Relaxed structures from a DFT study of interstitial H in amorphous Ga-Zn oxide (Ga:Zn = 5:1)

They can include metastable forms and reference structures, such as a clean host or a free molecule. Learned potentials proposed many of the starting structures, and made any amorphous part.

A periodic cell (Ga60HO102Zn12, charge -1), relaxed in HSE06:
175
Lattice="12.78 0 0 0 12.78 0 0 0 12.78" pbc="T T T"
O 12.088 0.119 0.073
O 12.084 5.384 0.087
Ga 0.927 6.203 0.264
Ga 9.985 8.72 0.271
O 1.75 4.556 0.462
O 6.741 5.236 0.458
O 10.842 10.396 0.606
O 4.987 2.263 0.746
O 8.219 2.466 0.742
Ga 7.205 9.285 0.662
O 8.376 7.831 0.797
O 10.957 2.762 0.855
Ga 0.02 3.54 0.852
O 0.729 9.496 0.879
O 2.242 12.603 0.966
Zn 4.884 4.313 1.286
Ga 8.046 12.401 1.341
O 9.572 5.321 1.368
Ga 7.97 6.166 1.414
Ga 0.55 0.206 1.503
Zn 4.071 0.512 1.527
Ga 6.61 2.25 1.609
Ga 4.635 7.553 1.603
O 10.987 8.247 1.828
O 7.814 10.643 1.825
O 1.274 6.796 1.981
O 6.175 8.403 2.103
O 9.519 0.313 2.17
O 0.768 1.962 2.21
Ga 9.676 2.196 2.175
Ga 1.539 8.627 2.234
O 6.719 0.539 2.263
O 4.352 5.918 2.253
Zn 10.763 6.438 2.326
O 3.376 8.788 2.272
Ga 11.722 9.991 2.268
O 12.637 4.398 2.597
O 12.382 11.903 2.65
O 6.037 3.51 2.806
O 4.538 11.952 2.956
O 3.812 1.815 3.225
Ga 1.377 5.375 3.181
O 7.337 6.197 3.156
O 8.729 3.332 3.375
O 0.345 9.255 3.462
Ga 8.56 10.424 3.482
O 10.35 10.68 3.474
Ga 10.835 12.554 3.517
O 10.997 1.74 3.565
Ga 2.068 1.954 3.61
Ga 12.275 2.991 3.818
O 2.755 4.355 3.833
Ga 7.128 4.548 3.942
Ga 6.831 7.869 3.892
Ga 5.979 12.711 3.933
O 8.508 8.703 4.091
Ga 3.885 8.999 4.078
Zn 4.2 5.731 4.211
O 10.71 6.629 4.294
Ga 3.31 11.994 4.312
Ga 4.89 2.773 4.411
O 7.486 11.641 4.435
O 1.811 0.276 4.495
O 5.593 9.225 4.599
O 3.287 7.383 4.682
O 2.716 10.284 4.666
O 6.364 1.609 4.797
O 0.99 2.776 4.862
O 0.825 5.66 4.933
Ga 9.457 3.555 5.034
O 5.492 4.474 5.007
Ga 0.954 9.789 5.105
O 11.235 3.933 5.158
Ga 9.904 8.059 5.151
Ga 11.844 5.657 5.334
O 10.48 12.49 5.401
O 8.199 4.811 5.493
O 4.612 12.563 5.481
Ga 2.079 4.2 5.686
O 6.595 7.214 5.662
O 11.331 8.956 5.926
O 0.197 11.214 5.905
O 3.68 2.611 5.952
Ga 0.867 0.109 6.149
O 9.07 2.143 6.128
O 1.201 8.317 6.23
Ga 7.622 11.39 6.242
Ga 7.277 1.65 6.424
Zn 11.017 10.863 6.409
O 3.28 5.437 6.522
Ga 2.751 7.217 6.525
Ga 5.785 8.744 6.48
Ga 10.483 1.047 6.611
O 9.02 10.3 6.603
Ga 3.929 0.955 6.747
O 9.089 7.483 6.723
O 12.349 1.357 6.814
Ga 7.755 6.087 6.788
Zn 5.014 4.409 7.031
O 6.17 10.532 6.978
O 11.804 6.268 7.07
Ga 12.403 8.022 7.118
O 4.079 8.421 7.149
O 7.294 0.044 7.3
O 2.298 0.159 7.305
O 6.31 2.778 7.41
O 1.286 4.031 7.38
Ga 8.577 8.937 7.765
Ga 12.761 2.814 7.945
O 6.242 5.731 7.895
O 6.864 8.384 8.135
O 8.957 5.298 8.243
O 11.768 11.417 8.303
O 4.611 0.344 8.372
O 9.947 0.93 8.367
O 11.175 3.629 8.43
Ga 5.83 11.667 8.44
Ga 10.863 5.506 8.501
O 2.124 7.459 8.598
O 1.93 10.367 8.641
Ga 3.328 9.065 8.739
O 4.34 3.587 8.848
Ga 2.531 3.724 8.81
O 12.304 8.644 8.819
Ga 2.95 12.03 8.899
O 1.321 2.342 9.127
Ga 5.928 7.119 9.05
Ga 0.193 10.331 9.126
Ga 6 2.681 9.199
H 10.12 6.952 9.166
O 4.325 10.711 9.191
Zn 9.638 2.663 9.31
O 9.281 9.548 9.313
Ga 11.016 12.666 9.386
O 7.731 3.349 9.821
Ga 1.202 6.517 9.85
Zn 10.668 8.338 9.844
Ga 8.168 5.116 9.901
O 12.214 5.881 9.903
O 4.56 8.065 9.889
O 6.966 11.433 9.991
O 2.151 4.953 10.184
O 12.189 0.883 10.338
O 6.785 6.271 10.493
O 2.124 12.608 10.453
O 6.127 1.536 10.615
Ga 8.62 10.71 10.58
Ga 1.243 1.471 10.743
O 10.184 11.757 10.791
O 0.007 10.345 11.02
O 9.587 5.078 11.141
O 9.776 2.112 11.206
O 2.834 2.35 11.35
Ga 11.131 6.038 11.445
Zn 7.886 1.664 11.541
Ga 4.527 8.975 11.507
O 1.256 7.348 11.615
Zn 4.565 1.656 11.711
Ga 2.739 4.106 11.746
O 10.89 7.84 11.683
O 2.893 9.797 11.665
Ga 6.133 11.779 11.651
Ga 5.692 5.927 11.942
Ga 1.167 9.208 11.946
Ga 11.4 1.651 11.952
O 0.234 2.583 12.035
Ga 11.521 11.354 12.044
O 4.426 4.652 12.096
O 8.557 9.729 12.089
Zn 2.817 11.768 12.086
O 5.864 9.986 12.271
O 4.615 12.513 12.286
O 7.653 12.582 12.356
O 4.776 7.456 12.543
Zn 9.473 3.916 12.755

A periodic cell (Ga60HO102Zn12, charge +1), relaxed in r2SCAN:
175
Lattice="12.78 0 0 0 12.78 0 0 0 12.78" pbc="T T T"
O 12.1 0.1 0.032
Zn 9.47 3.881 0.167
O 12.135 5.4 0.251
Ga 1.016 6.162 0.325
Ga 9.967 8.701 0.273
O 1.809 4.501 0.54
O 6.805 5.207 0.457
Ga 7.191 9.246 0.644
O 10.755 10.402 0.643
O 4.988 2.205 0.731
O 8.248 2.407 0.81
O 8.376 7.806 0.807
O 10.982 2.706 0.904
Ga 0.069 3.466 0.941
O 0.7 9.539 0.913
O 2.26 12.6 0.952
Zn 4.896 4.278 1.286
Ga 8.057 12.354 1.353
Ga 0.55 0.176 1.486
Zn 4.035 0.575 1.507
O 9.587 5.266 1.539
Ga 8.009 6.146 1.461
Ga 6.605 2.198 1.615
Ga 4.569 7.503 1.566
O 11.014 8.207 1.795
O 7.806 10.593 1.816
O 1.307 6.785 2.032
O 6.121 8.364 2.045
O 9.537 0.253 2.197
O 0.778 1.948 2.194
Ga 9.689 2.132 2.24
O 4.337 5.871 2.25
Ga 1.514 8.625 2.248
O 3.354 8.806 2.174
O 6.736 0.499 2.277
Zn 10.898 6.388 2.299
Ga 11.714 9.957 2.261
O 12.646 4.381 2.672
O 12.39 11.877 2.652
O 6.019 3.472 2.798
O 4.522 11.95 2.88
O 3.801 1.786 3.238
Ga 1.408 5.365 3.221
O 7.308 6.176 3.177
O 8.712 3.288 3.432
O 0.289 9.19 3.477
Ga 8.561 10.392 3.478
O 10.36 10.62 3.513
Ga 10.844 12.501 3.549
O 11.001 1.706 3.626
Ga 2.057 1.998 3.618
Ga 6.753 7.895 3.795
Ga 12.249 2.986 3.894
O 2.766 4.297 3.852
Ga 7.144 4.494 3.909
Ga 5.961 12.666 3.919
Ga 3.864 9.029 3.975
O 8.45 8.663 4.08
Zn 4.224 5.727 4.218
Ga 3.267 11.982 4.209
O 10.734 6.591 4.281
Ga 4.888 2.754 4.4
O 7.492 11.629 4.412
O 1.805 0.297 4.515
O 5.557 9.336 4.518
O 3.247 7.399 4.568
O 2.659 10.281 4.577
O 6.334 1.57 4.829
O 0.976 2.758 4.918
O 5.505 4.442 5.016
O 0.863 5.668 4.98
Ga 9.456 3.579 5.076
Ga 9.875 8.002 5.099
Ga 0.923 9.779 5.083
O 11.236 3.925 5.235
Ga 11.868 5.651 5.344
O 4.558 12.49 5.436
O 10.439 12.459 5.428
O 8.152 4.801 5.533
O 6.287 7.208 5.508
Ga 2.08 4.184 5.716
O 11.263 8.899 5.944
O 0.152 11.186 5.901
O 3.662 2.61 5.975
Ga 0.839 0.071 6.132
O 9.076 2.175 6.181
O 1.175 8.326 6.237
Ga 7.651 11.393 6.216
Ga 7.298 1.64 6.43
Ga 2.714 7.221 6.394
Ga 5.65 8.834 6.39
Zn 10.977 10.818 6.416
O 3.304 5.465 6.454
Ga 7.47 6.208 6.515
Ga 3.838 0.896 6.635
Ga 10.47 1.029 6.627
O 8.945 7.378 6.623
O 9 10.239 6.569
O 12.359 1.309 6.842
O 6.149 10.566 6.925
Zn 4.969 4.381 6.984
O 11.854 6.231 7.097
Ga 12.382 8.005 7.116
O 3.969 8.465 7.075
O 7.359 0.028 7.301
O 2.294 0.077 7.328
O 1.317 4.053 7.435
O 6.253 2.667 7.482
Ga 8.504 8.865 7.679
O 6.307 5.684 7.876
Ga 0.069 2.739 7.962
O 6.761 8.346 7.97
O 4.833 0.538 8.235
H 5.474 1.288 8.167
O 11.707 11.369 8.313
O 9.936 0.931 8.383
O 11.242 3.579 8.447
Ga 5.816 11.636 8.403
Ga 11.205 5.402 8.605
O 2.083 7.445 8.639
Ga 3.241 9.021 8.704
O 1.747 10.231 8.696
O 12.099 8.515 8.834
Ga 2.596 3.755 8.864
O 4.427 3.822 8.879
Ga 2.629 11.878 8.913
Ga 5.931 7.109 9.022
O 4.182 10.838 8.981
O 1.444 2.295 9.117
O 9.672 6.35 9.08
Ga 6.254 3.217 9.233
Ga 12.772 10.185 9.193
Zn 9.664 2.648 9.323
O 9.156 9.386 9.283
O 8.044 3.818 9.378
Ga 11.017 12.667 9.395
O 4.576 8.136 9.825
Zn 10.45 8.101 9.814
O 12.279 5.902 10.046
Ga 1.281 6.523 9.958
O 6.925 11.393 9.959
Ga 8.436 5.433 10.114
O 12.17 0.974 10.285
O 2.157 4.923 10.271
O 6.814 6.347 10.506
Ga 8.607 10.644 10.521
O 2.008 12.565 10.478
O 6.336 2.058 10.65
Ga 1.248 1.484 10.771
O 10.159 11.708 10.761
O 12.713 10.282 11.065
O 9.759 2.094 11.202
O 2.886 2.305 11.356
O 9.647 5.044 11.439
Ga 4.483 8.923 11.511
Zn 7.949 1.609 11.643
Zn 4.702 1.731 11.609
Ga 11.188 6.016 11.613
O 2.881 9.816 11.619
O 1.314 7.349 11.703
O 10.826 7.806 11.659
Ga 6.138 11.688 11.659
Ga 2.778 4.049 11.809
Ga 11.402 1.667 11.955
O 0.249 2.6 12.049
Ga 5.732 5.898 11.959
Ga 1.166 9.225 11.987
O 4.489 4.587 12.097
O 8.517 9.693 12.052
Ga 11.462 11.325 12.068
Zn 2.846 11.79 12.074
O 4.634 12.57 12.054
O 5.815 9.941 12.289
O 7.629 12.556 12.362
O 4.713 7.386 12.504

A periodic cell (Ga60HO102Zn12, charge +1), relaxed in HSE06:
175
Lattice="12.78 0 0 0 12.78 0 0 0 12.78" pbc="T T T"
O 12.089 0.094 0.032
Zn 9.475 3.9 0.193
O 12.137 5.38 0.227
Ga 1.003 6.155 0.327
Ga 9.968 8.705 0.269
O 1.801 4.5 0.523
O 6.797 5.229 0.456
Ga 7.193 9.259 0.648
O 10.773 10.394 0.627
O 4.997 2.2 0.738
O 8.245 2.413 0.811
O 8.374 7.823 0.816
O 10.976 2.707 0.899
Ga 0.066 3.464 0.93
O 0.709 9.528 0.91
O 2.256 12.606 0.947
Zn 4.906 4.284 1.285
Ga 8.056 12.359 1.355
Ga 0.546 0.177 1.475
Zn 4.014 0.598 1.525
O 9.571 5.298 1.544
Ga 7.99 6.167 1.461
Ga 6.608 2.196 1.625
Ga 4.577 7.508 1.563
O 11.013 8.223 1.792
O 7.809 10.601 1.819
O 1.299 6.777 2.031
O 6.121 8.371 2.05
O 9.534 0.256 2.197
O 0.775 1.936 2.196
Ga 9.688 2.13 2.236
O 4.346 5.881 2.243
Ga 1.51 8.614 2.245
O 3.349 8.79 2.183
O 6.746 0.503 2.286
Zn 10.849 6.427 2.335
Ga 11.716 9.966 2.255
O 12.387 11.881 2.642
O 12.651 4.367 2.658
O 6.022 3.472 2.8
O 4.519 11.974 2.892
O 3.783 1.81 3.241
Ga 1.389 5.359 3.22
O 7.298 6.184 3.178
O 8.71 3.29 3.422
O 0.299 9.203 3.473
Ga 8.564 10.395 3.477
O 10.357 10.63 3.497
Ga 10.845 12.505 3.54
O 11.001 1.708 3.615
Ga 2.041 1.978 3.626
Ga 6.755 7.905 3.8
Ga 12.244 2.988 3.884
O 2.756 4.323 3.862
Ga 7.134 4.501 3.905
Ga 5.966 12.669 3.921
Ga 3.861 9.025 3.974
O 8.451 8.672 4.088
Zn 4.213 5.722 4.205
Ga 3.274 11.979 4.223
O 10.72 6.605 4.305
Ga 4.883 2.75 4.41
O 7.488 11.62 4.415
O 1.813 0.291 4.535
O 5.548 9.329 4.524
O 3.256 7.402 4.576
O 2.664 10.279 4.573
O 6.33 1.568 4.829
O 0.971 2.769 4.903
O 5.499 4.439 5.011
O 0.838 5.662 4.972
Ga 9.443 3.574 5.065
Ga 9.863 8.013 5.125
Ga 0.932 9.775 5.082
O 11.219 3.93 5.212
Ga 11.851 5.648 5.35
O 4.562 12.49 5.441
O 10.465 12.461 5.422
O 8.146 4.801 5.524
O 6.298 7.221 5.51
Ga 2.067 4.198 5.709
O 0.172 11.176 5.913
O 3.668 2.598 5.976
O 11.26 8.899 5.952
Ga 0.846 0.06 6.149
O 9.079 2.167 6.166
O 1.175 8.319 6.234
Ga 7.649 11.385 6.216
Ga 7.301 1.635 6.426
Ga 2.721 7.226 6.39
Ga 5.644 8.832 6.393
Zn 10.985 10.82 6.421
O 3.286 5.47 6.463
Ga 7.465 6.206 6.51
Ga 3.844 0.891 6.639
Ga 10.479 1.031 6.616
O 8.933 7.379 6.637
O 8.995 10.234 6.575
O 12.369 1.31 6.837
O 6.157 10.558 6.935
Zn 4.96 4.385 6.984
O 11.849 6.233 7.097
Ga 12.383 8.003 7.114
O 3.966 8.467 7.081
O 7.372 0.024 7.286
O 2.303 0.077 7.339
O 1.325 4.034 7.427
O 6.258 2.65 7.485
Ga 8.489 8.869 7.686
O 6.301 5.693 7.868
Ga 0.073 2.736 7.958
O 6.753 8.346 7.973
O 4.85 0.524 8.226
H 5.489 1.272 8.156
O 11.716 11.37 8.319
O 9.956 0.934 8.369
O 11.256 3.583 8.446
Ga 5.816 11.623 8.41
Ga 11.215 5.401 8.607
O 2.08 7.457 8.661
Ga 3.24 9.018 8.71
O 1.753 10.233 8.708
O 12.094 8.526 8.822
Ga 2.597 3.753 8.861
O 4.426 3.81 8.872
Ga 2.635 11.874 8.918
Ga 5.934 7.108 9.023
O 4.183 10.834 8.982
O 1.435 2.306 9.124
O 9.682 6.332 9.091
Ga 6.255 3.205 9.228
Ga 12.777 10.184 9.193
Zn 9.67 2.647 9.318
O 9.143 9.37 9.288
O 8.041 3.816 9.37
Ga 11.019 12.668 9.392
O 4.583 8.137 9.827
Zn 10.453 8.093 9.808
O 12.282 5.91 10.045
Ga 1.287 6.523 9.97
O 6.933 11.388 9.96
Ga 8.438 5.421 10.114
O 12.177 0.955 10.291
O 2.164 4.925 10.263
O 6.81 6.33 10.499
Ga 8.613 10.635 10.519
O 2.02 12.571 10.477
O 6.339 2.07 10.654
O 10.166 11.694 10.747
Ga 1.254 1.484 10.768
O 12.722 10.275 11.064
O 9.767 2.068 11.188
O 2.889 2.314 11.346
O 9.644 5.032 11.439
Ga 4.489 8.926 11.509
Zn 7.955 1.61 11.648
Zn 4.705 1.729 11.616
Ga 11.181 6.008 11.607
O 2.887 9.81 11.628
O 1.309 7.344 11.712
O 10.804 7.79 11.659
Ga 6.149 11.687 11.658
Ga 2.78 4.052 11.803
Ga 11.402 1.659 11.95
Ga 5.726 5.902 11.954
Ga 1.173 9.221 11.988
O 4.645 12.566 12.029
O 0.251 2.577 12.057
O 4.482 4.601 12.102
O 8.519 9.702 12.057
Ga 11.468 11.322 12.055
Zn 2.861 11.793 12.073
O 5.824 9.941 12.283
O 7.627 12.557 12.37
O 4.726 7.396 12.505

A periodic cell (Ga60HO102Zn12, charge +1), relaxed in r2SCAN:
175
Lattice="12.78 0 0 0 12.78 0 0 0 12.78" pbc="T T T"
O 12.137 0.079 0.031
Zn 9.496 3.87 0.148
O 12.131 5.371 0.231
Ga 1.005 6.143 0.318
Ga 9.979 8.69 0.273
O 1.809 4.488 0.54
O 6.799 5.198 0.453
O 10.773 10.398 0.636
O 4.987 2.211 0.719
Ga 7.2 9.233 0.653
O 8.278 2.403 0.769
O 8.386 7.799 0.833
O 10.996 2.686 0.896
Ga 0.08 3.443 0.936
O 0.693 9.521 0.92
O 2.299 12.556 1.014
Zn 4.902 4.292 1.286
Ga 8.163 12.316 1.277
Ga 0.574 0.161 1.493
Zn 4.039 0.596 1.513
Ga 6.629 2.223 1.547
O 9.594 5.253 1.529
Ga 8.012 6.129 1.452
Ga 4.579 7.504 1.563
O 11.024 8.201 1.797
O 7.815 10.595 1.83
O 1.302 6.767 2.027
O 6.12 8.378 2.062
O 9.581 0.238 2.186
O 6.813 0.496 2.15
O 0.792 1.937 2.184
Ga 9.708 2.12 2.227
Ga 1.519 8.603 2.249
O 3.357 8.8 2.186
O 4.345 5.877 2.263
Zn 10.889 6.385 2.3
Ga 11.74 9.948 2.25
O 12.639 4.365 2.669
O 12.412 11.865 2.657
O 6.025 3.434 2.789
O 4.592 11.999 2.997
Ga 1.397 5.349 3.221
O 7.31 6.168 3.17
O 3.785 1.757 3.261
O 8.704 3.255 3.415
O 0.312 9.189 3.486
Ga 8.591 10.381 3.484
O 10.383 10.606 3.51
O 11.005 1.696 3.634
Ga 2.039 1.997 3.629
Ga 10.873 12.487 3.559
Ga 6.755 7.891 3.796
Ga 6.138 12.688 3.759
Ga 12.234 2.992 3.911
O 2.758 4.285 3.86
Ga 7.127 4.483 3.889
Ga 3.864 9.022 3.984
O 8.448 8.662 4.093
Zn 4.207 5.725 4.228
Ga 3.272 12.03 4.249
O 10.732 6.595 4.284
Ga 4.869 2.724 4.421
O 7.524 11.622 4.437
O 1.8 0.298 4.522
O 5.556 9.347 4.533
O 3.24 7.403 4.589
O 2.697 10.31 4.595
O 6.281 1.473 4.814
O 0.962 2.76 4.926
O 5.491 4.419 4.996
O 0.848 5.655 4.979
Ga 9.433 3.539 5.068
Ga 9.865 7.989 5.112
Ga 0.952 9.801 5.082
O 11.206 3.925 5.239
Ga 11.854 5.648 5.353
O 10.426 12.438 5.427
O 8.147 4.786 5.504
O 6.278 7.206 5.5
Ga 2.065 4.186 5.727
O 4.431 12.461 5.69
O 0.142 11.193 5.879
O 3.649 2.586 5.994
O 11.209 8.904 5.993
H 4.886 11.68 6.125
Ga 0.839 0.07 6.165
O 9.032 2.126 6.158
O 1.161 8.333 6.224
Ga 7.577 11.389 6.262
Ga 7.243 1.615 6.437
Ga 2.699 7.226 6.424
Ga 5.628 8.829 6.397
Zn 10.968 10.819 6.432
O 3.296 5.465 6.46
Ga 7.464 6.185 6.484
Ga 10.453 1.014 6.622
O 8.918 7.367 6.629
O 8.924 10.254 6.616
O 12.327 1.317 6.829
Ga 3.818 1.023 6.939
O 5.931 10.68 6.865
Zn 4.977 4.411 6.998
O 11.846 6.242 7.099
Ga 12.38 8.019 7.126
O 3.956 8.467 7.088
O 7.252 0.026 7.345
O 2.21 0.146 7.393
O 6.237 2.761 7.361
O 1.301 4.044 7.44
Ga 8.507 8.841 7.707
O 6.31 5.734 7.858
Ga 0.055 2.72 7.97
O 6.72 8.456 7.98
O 11.718 11.357 8.302
O 9.917 0.899 8.377
O 11.224 3.565 8.44
O 4.538 0.333 8.497
Ga 5.771 11.67 8.512
Ga 11.193 5.388 8.596
O 2.064 7.455 8.625
Ga 3.254 9.022 8.738
O 1.836 10.312 8.678
O 12.148 8.551 8.843
O 4.406 3.747 8.862
Ga 2.578 3.752 8.873
Ga 5.95 7.133 9.018
Ga 2.855 11.962 8.967
O 1.423 2.306 9.142
O 9.658 6.323 9.071
Ga 6.193 3.004 9.166
Ga 0.087 10.229 9.166
O 4.266 10.663 9.2
Zn 9.644 2.627 9.307
O 9.163 9.343 9.309
O 7.985 3.734 9.379
Ga 11.023 12.649 9.386
Zn 10.504 8.091 9.808
Ga 1.276 6.524 9.95
O 4.547 8.023 9.851
O 12.271 5.903 10.029
O 6.961 11.379 9.974
Ga 8.41 5.366 10.072
O 12.189 0.935 10.281
O 2.163 4.931 10.271
O 6.837 6.346 10.493
Ga 8.633 10.626 10.538
O 2.058 12.548 10.524
O 6.332 1.938 10.637
Ga 1.271 1.45 10.775
O 10.187 11.682 10.759
O 12.75 10.276 11.051
O 9.787 2.061 11.182
O 2.896 2.302 11.361
O 9.641 5.007 11.404
Ga 4.504 8.921 11.483
Zn 7.978 1.58 11.6
Zn 4.688 1.682 11.599
Ga 11.174 5.99 11.598
O 1.306 7.334 11.7
O 10.828 7.782 11.663
O 2.896 9.783 11.688
Ga 6.159 11.674 11.667
Ga 2.786 4.047 11.808
Ga 11.425 1.64 11.942
Ga 5.742 5.899 11.936
O 0.266 2.575 12.046
Ga 1.172 9.207 11.993
O 4.487 4.603 12.104
O 8.536 9.683 12.074
Ga 11.503 11.305 12.054
Zn 2.869 11.753 12.112
O 4.665 12.543 12.14
O 5.839 9.925 12.286
O 7.699 12.514 12.31
O 4.756 7.396 12.512

A periodic cell (Ga60HO102Zn12, charge +1), relaxed in HSE06:
175
Lattice="12.78 0 0 0 12.78 0 0 0 12.78" pbc="T T T"
O 12.128 0.073 0.03
Zn 9.504 3.889 0.174
O 12.134 5.355 0.208
Ga 0.995 6.136 0.32
Ga 9.978 8.695 0.268
O 1.802 4.486 0.522
O 6.794 5.216 0.45
O 10.791 10.39 0.618
O 4.999 2.208 0.724
Ga 7.201 9.246 0.657
O 8.276 2.409 0.767
O 8.381 7.814 0.835
O 10.992 2.688 0.891
Ga 0.08 3.438 0.927
O 0.7 9.51 0.917
O 2.296 12.563 1.009
Zn 4.911 4.296 1.284
Ga 8.162 12.321 1.278
Ga 0.571 0.16 1.482
Zn 4.02 0.622 1.53
O 9.578 5.283 1.536
Ga 7.995 6.149 1.451
Ga 6.635 2.224 1.556
Ga 4.587 7.508 1.56
O 11.018 8.217 1.795
O 7.818 10.603 1.832
O 1.293 6.76 2.026
O 6.12 8.386 2.068
O 9.579 0.241 2.183
O 6.825 0.501 2.159
O 0.79 1.924 2.185
Ga 9.709 2.117 2.222
Ga 1.513 8.594 2.245
O 3.352 8.781 2.195
Ga 11.741 9.957 2.244
O 4.355 5.885 2.255
Zn 10.842 6.423 2.334
O 12.409 11.868 2.647
O 12.644 4.349 2.656
O 6.031 3.433 2.791
O 4.587 12.03 3.015
Ga 1.375 5.346 3.221
O 7.299 6.176 3.17
O 3.767 1.793 3.258
O 8.704 3.254 3.405
O 0.318 9.198 3.48
Ga 8.592 10.384 3.482
O 10.379 10.617 3.493
Ga 10.875 12.491 3.549
O 11.007 1.697 3.622
Ga 2.022 1.975 3.636
Ga 6.756 7.901 3.799
Ga 6.147 12.691 3.759
Ga 12.228 2.994 3.902
O 2.745 4.316 3.873
Ga 7.117 4.49 3.885
Ga 3.86 9.012 3.984
O 8.448 8.671 4.102
Zn 4.196 5.72 4.212
O 10.715 6.607 4.307
Ga 3.276 12.018 4.269
Ga 4.862 2.717 4.435
O 7.52 11.613 4.439
O 1.81 0.291 4.543
O 5.545 9.339 4.539
O 3.248 7.402 4.6
O 2.696 10.302 4.587
O 6.271 1.464 4.821
O 0.958 2.771 4.911
O 5.482 4.416 4.989
O 0.818 5.651 4.972
Ga 9.418 3.534 5.058
Ga 9.851 7.998 5.135
Ga 0.955 9.791 5.08
O 11.188 3.928 5.217
Ga 11.833 5.644 5.359
O 10.451 12.44 5.421
O 8.14 4.788 5.493
O 6.289 7.219 5.501
Ga 2.046 4.207 5.719
O 4.426 12.44 5.708
O 0.161 11.181 5.889
O 3.662 2.567 6
O 11.206 8.903 5.997
O 9.034 2.115 6.141
H 4.889 11.668 6.136
Ga 0.843 0.058 6.181
O 1.159 8.324 6.223
Ga 7.574 11.383 6.262
Ga 7.244 1.61 6.437
Ga 2.706 7.23 6.425
Ga 5.623 8.827 6.4
Zn 10.977 10.82 6.436
O 3.275 5.468 6.475
Ga 7.459 6.183 6.481
Ga 10.461 1.015 6.611
O 8.907 7.368 6.642
O 8.917 10.249 6.622
O 12.336 1.317 6.824
Ga 3.819 1.009 6.944
O 5.936 10.674 6.871
Zn 4.969 4.407 6.995
O 11.838 6.244 7.099
Ga 12.378 8.017 7.122
O 3.954 8.468 7.093
O 7.258 0.021 7.334
O 2.213 0.144 7.406
O 6.258 2.764 7.363
O 1.306 4.025 7.432
Ga 8.493 8.843 7.712
O 6.301 5.742 7.849
Ga 0.059 2.716 7.966
O 6.714 8.452 7.98
O 11.727 11.36 8.306
O 9.937 0.903 8.364
O 11.239 3.57 8.438
O 4.544 0.316 8.492
Ga 5.769 11.656 8.517
Ga 11.205 5.388 8.6
O 2.064 7.469 8.646
Ga 3.255 9.021 8.742
O 1.84 10.313 8.689
O 12.14 8.562 8.83
Ga 2.579 3.749 8.867
O 4.404 3.731 8.851
Ga 5.953 7.13 9.019
Ga 2.86 11.957 8.973
O 1.414 2.317 9.148
O 9.67 6.309 9.083
Ga 6.201 3.008 9.162
Ga 0.092 10.228 9.165
O 4.265 10.656 9.2
Zn 9.655 2.628 9.305
O 9.15 9.329 9.314
O 7.992 3.738 9.375
Ga 11.025 12.651 9.383
Zn 10.506 8.086 9.804
O 4.556 8.026 9.854
O 12.277 5.912 10.029
Ga 1.284 6.524 9.961
O 6.966 11.375 9.975
Ga 8.417 5.36 10.077
O 12.197 0.917 10.286
O 2.171 4.932 10.261
O 6.834 6.33 10.486
Ga 8.637 10.619 10.536
O 2.073 12.555 10.525
O 6.338 1.959 10.637
O 10.193 11.668 10.744
Ga 1.279 1.45 10.772
O 12.76 10.27 11.048
O 9.797 2.035 11.168
O 2.902 2.312 11.349
O 9.643 4.998 11.407
Ga 4.511 8.924 11.482
Zn 7.983 1.584 11.604
Zn 4.695 1.683 11.602
Ga 11.171 5.986 11.592
O 1.303 7.33 11.709
O 10.809 7.771 11.662
O 2.903 9.778 11.698
Ga 6.17 11.673 11.666
Ga 2.789 4.051 11.8
Ga 11.428 1.632 11.937
Ga 5.738 5.904 11.932
Ga 1.18 9.204 11.993
Ga 11.509 11.303 12.04
O 0.269 2.552 12.054
O 4.481 4.617 12.107
O 8.538 9.694 12.079
Zn 2.885 11.756 12.114
O 4.678 12.542 12.12
O 5.847 9.926 12.28
O 7.697 12.517 12.316
O 4.77 7.406 12.512
